Relaxed structures: P4/mmm MnGa(110) on Cmcm CaAg(010)

2 cells of MnGa(110) on 3 of CaAg(010), with [1-10] along [100]; the film is strained by +1.7% and −3.3% in the plane and +0.9% along its normal. The learned potential PET-MAD placed the film on the substrate, for up to three pairs of terminations. DFT then relaxed up to 6 Å on each side of the interface, with the rest of the substrate held and the rest of the film rigid, and the same atoms of each slab alone.

The interface (18 Ag, 18 Ca, 24 Ga and 24 Mn atoms), relaxed in r2SCAN+rVV10:
84
Lattice="3.9794 0 0 0 14.0859 0 0 0 40.32" pbc="T T F"
Ca 0.002 1.175 6.887
Ca 0.002 5.87 6.887
Ca 0.002 10.566 6.887
Ag 1.988 3.523 7.661
Ag 1.988 8.218 7.661
Ag 1.988 12.913 7.661
Ag 1.99 1.174 9.28
Ag 1.99 5.869 9.28
Ag 1.99 10.565 9.28
Ca 3.976 3.521 10.043
Ca 3.976 8.216 10.043
Ca 3.976 12.912 10.043
Ca 1.99 1.174 12.45
Ca 1.99 5.869 12.45
Ca 1.99 10.564 12.45
Ag 0 3.522 13.226
Ag 0 8.217 13.226
Ag 0 12.912 13.226
Ag 0 1.174 14.874
Ag 0 5.869 14.874
Ag 0 10.564 14.874
Ca 1.99 3.522 15.65
Ca 1.99 8.217 15.65
Ca 1.99 12.912 15.65
Ca 0.007 5.87 18.015
Ca 0.007 1.147 18.127
Ca 0.007 10.591 18.133
Ag 1.998 3.492 18.739
Ag 1.999 8.246 18.741
Ag 1.999 12.911 18.812
Ag 1.999 5.872 20.421
Ag 2 1.083 20.969
Ca 0.01 3.472 20.993
Ca 0.011 8.272 20.996
Ag 2.001 10.662 21.014
Ca 0.011 12.913 21.014
Mn 2.005 5.842 23.302
Ga 0.015 11.026 23.447
Ga 0.015 0.668 23.459
Mn 2.004 2.42 23.505
Mn 2.004 9.268 23.513
Mn 2.004 12.889 23.498
Ga 0.015 4.198 23.745
Ga 0.015 7.485 23.738
Ga 2.004 0.576 25.502
Ga 2.004 11.113 25.501
Mn 0.015 12.886 25.474
Mn 0.015 2.331 25.581
Ga 2.005 4.131 25.588
Ga 2.004 7.556 25.586
Mn 0.015 9.359 25.576
Mn 0.015 5.844 25.726
Ga 0.015 0.543 27.526
Ga 0.015 11.144 27.526
Mn 2.005 12.886 27.531
Mn 2.005 2.296 27.569
Ga 0.015 4.064 27.58
Mn 2.005 5.845 27.617
Ga 0.015 7.625 27.579
Mn 2.005 9.392 27.567
Ga 2.005 0.562 29.537
Mn 0.015 2.323 29.537
Ga 2.005 4.083 29.537
Mn 0.015 5.844 29.537
Ga 2.005 7.605 29.537
Mn 0.015 9.366 29.537
Ga 2.005 11.127 29.537
Mn 0.015 12.887 29.537
Ga 0.015 0.562 31.509
Mn 2.005 2.323 31.509
Ga 0.015 4.083 31.509
Mn 2.005 5.844 31.509
Ga 0.015 7.605 31.509
Mn 2.005 9.366 31.509
Ga 0.015 11.127 31.509
Mn 2.005 12.887 31.509
Ga 2.005 0.562 33.482
Mn 0.015 2.323 33.482
Ga 2.005 4.083 33.482
Mn 0.015 5.844 33.482
Ga 2.005 7.605 33.482
Mn 0.015 9.366 33.482
Ga 2.005 11.127 33.482
Mn 0.015 12.887 33.482

The strained slab of P4/mmm MnGa(110) alone (24 Ga and 24 Mn atoms), relaxed in r2SCAN+rVV10:
48
Lattice="3.9794 0 0 0 14.0859 0 0 0 23.04" pbc="T T F"
Ga 0.015 0.562 6.511
Mn 2.005 2.323 6.494
Ga 0.015 4.084 6.511
Mn 2.005 5.844 6.494
Ga 0.015 7.605 6.511
Mn 2.005 9.366 6.494
Ga 0.015 11.127 6.511
Mn 2.005 12.887 6.494
Ga 2.005 0.562 8.527
Ga 2.005 4.083 8.527
Ga 2.005 7.605 8.527
Ga 2.005 11.127 8.527
Mn 0.015 2.323 8.58
Mn 0.015 5.844 8.58
Mn 0.015 9.366 8.58
Mn 0.015 12.887 8.58
Ga 0.015 0.562 10.542
Ga 0.015 4.083 10.542
Ga 0.015 7.605 10.542
Ga 0.015 11.126 10.542
Mn 2.005 2.323 10.558
Mn 2.005 5.844 10.558
Mn 2.005 9.366 10.558
Mn 2.005 12.887 10.558
Ga 2.005 0.562 12.506
Mn 0.015 2.323 12.506
Ga 2.005 4.084 12.506
Mn 0.015 5.844 12.506
Ga 2.005 7.605 12.506
Mn 0.015 9.366 12.506
Ga 2.005 11.127 12.506
Mn 0.015 12.887 12.506
Ga 0.015 0.562 14.479
Mn 2.005 2.323 14.479
Ga 0.015 4.084 14.479
Mn 2.005 5.844 14.479
Ga 0.015 7.605 14.479
Mn 2.005 9.366 14.479
Ga 0.015 11.127 14.479
Mn 2.005 12.887 14.479
Ga 2.005 0.562 16.452
Mn 0.015 2.323 16.452
Ga 2.005 4.084 16.452
Mn 0.015 5.844 16.452
Ga 2.005 7.605 16.452
Mn 0.015 9.366 16.452
Ga 2.005 11.127 16.452
Mn 0.015 12.887 16.452
